Relaxed structures from a DFT study of an adlayer of atomic N on Co/Si-terminated CoSi2(110)

They can include metastable forms and reference structures, such as a clean host or a free molecule. Learned potentials proposed many of the starting structures, and made any amorphous part.

A slab (Co30N19Si60, net moment 1.4 μB), relaxed in rev-vdW-DF2 with the first 54 atoms held:
109
Lattice="11.3475 0 0 -3.7825 10.6985 0 0 0 22.5" pbc="T T F"
Co 0 0 6
Si 6.935 0.446 6
Si 9.456 1.337 6
Co 5.043 1.783 6
Si 0.63 2.229 6
Si 3.152 3.12 6
Co -1.261 3.566 6
Si 5.674 4.012 6
Si 8.195 4.904 6
Co 3.783 5.349 6
Si -0.63 5.795 6
Si 1.891 6.687 6
Co -2.522 7.132 6
Si 4.413 7.578 6
Si 6.935 8.47 6
Co 2.522 8.915 6
Si -1.891 9.361 6
Si 0.63 10.253 6
Si 1.261 0.446 7.891
Co 8.195 0.892 7.891
Si 3.783 1.337 7.891
Si 6.304 2.229 7.891
Co 1.891 2.675 7.891
Si 8.826 3.12 7.891
Si 0 4.012 7.891
Co 6.935 4.458 7.891
Si 2.522 4.904 7.891
Si 5.043 5.795 7.891
Co 0.63 6.241 7.891
Si 7.565 6.687 7.891
Si -1.261 7.578 7.891
Co 5.674 8.024 7.891
Si 1.261 8.47 7.891
Si 3.782 9.361 7.891
Co -0.63 9.807 7.891
Si 6.304 10.253 7.891
Co 0 0 9.783
Si 6.935 0.446 9.783
Si 9.456 1.337 9.783
Co 5.043 1.783 9.783
Si 0.63 2.229 9.783
Si 3.152 3.12 9.783
Co -1.261 3.566 9.783
Si 5.674 4.012 9.783
Si 8.195 4.904 9.783
Co 3.783 5.349 9.783
Si -0.63 5.795 9.783
Si 1.891 6.687 9.783
Co -2.522 7.132 9.783
Si 4.413 7.578 9.783
Si 6.935 8.47 9.783
Co 2.522 8.915 9.783
Si -1.891 9.361 9.783
Si 0.63 10.253 9.783
Si 1.415 0.532 11.323
Si 7.466 6.655 11.43
Si 6.317 2.308 11.545
Si 5.041 5.875 11.545
Si 1.213 8.431 11.52
Si 8.78 3.18 11.614
Co 6.851 4.516 11.643
Si -1.251 7.534 11.597
Co 8.131 0.934 11.729
Si 0.062 3.948 11.661
Co 5.751 8.12 11.704
Si 3.84 9.363 11.667
Co -0.618 9.744 11.68
Si 6.326 10.347 11.741
Si 3.906 1.268 11.801
Co 2.048 2.625 11.766
Si 2.696 4.836 11.766
Co 0.669 6.225 11.841
N -1.847 8.563 12.92
N 3.578 0.176 13.228
N 8.195 4.213 13.205
Co 7.728 7.863 13.202
Co 10.074 3.549 13.448
Co -2.21 10.646 13.368
N 6.994 10.659 13.44
Co 4.573 5.101 13.542
N 3.385 8.791 13.457
Co 6.21 1.597 13.635
N 8.016 0.936 13.659
Si -0.644 5.572 13.73
Co 1.543 8.013 13.681
N 5.956 8.055 13.735
N 1.697 1.733 13.804
Si 4.413 7.333 13.778
Si 3.083 2.852 13.897
Si 6.429 3.683 13.891
N 0.927 6.226 13.934
Si 7.865 5.813 14.014
N 4.76 2.898 14.162
Si 9.6 0.985 14.405
Si 0.578 2.896 14.429
Si 0.731 10.011 14.428
Si 2.35 5.437 14.457
N -1.875 6.379 14.644
Si 3.7 10.217 14.567
N 6.384 5.196 14.713
Si -1.651 8.18 14.674
Si 6.631 9.352 14.686
N 5.917 0.078 14.977
N 10.386 2.374 14.978
N 1.984 3.849 14.96
N 3.643 6.369 14.958
N -0.08 8.705 15.102
N 8.149 8.761 15.134
N 5.313 10.237 15.404
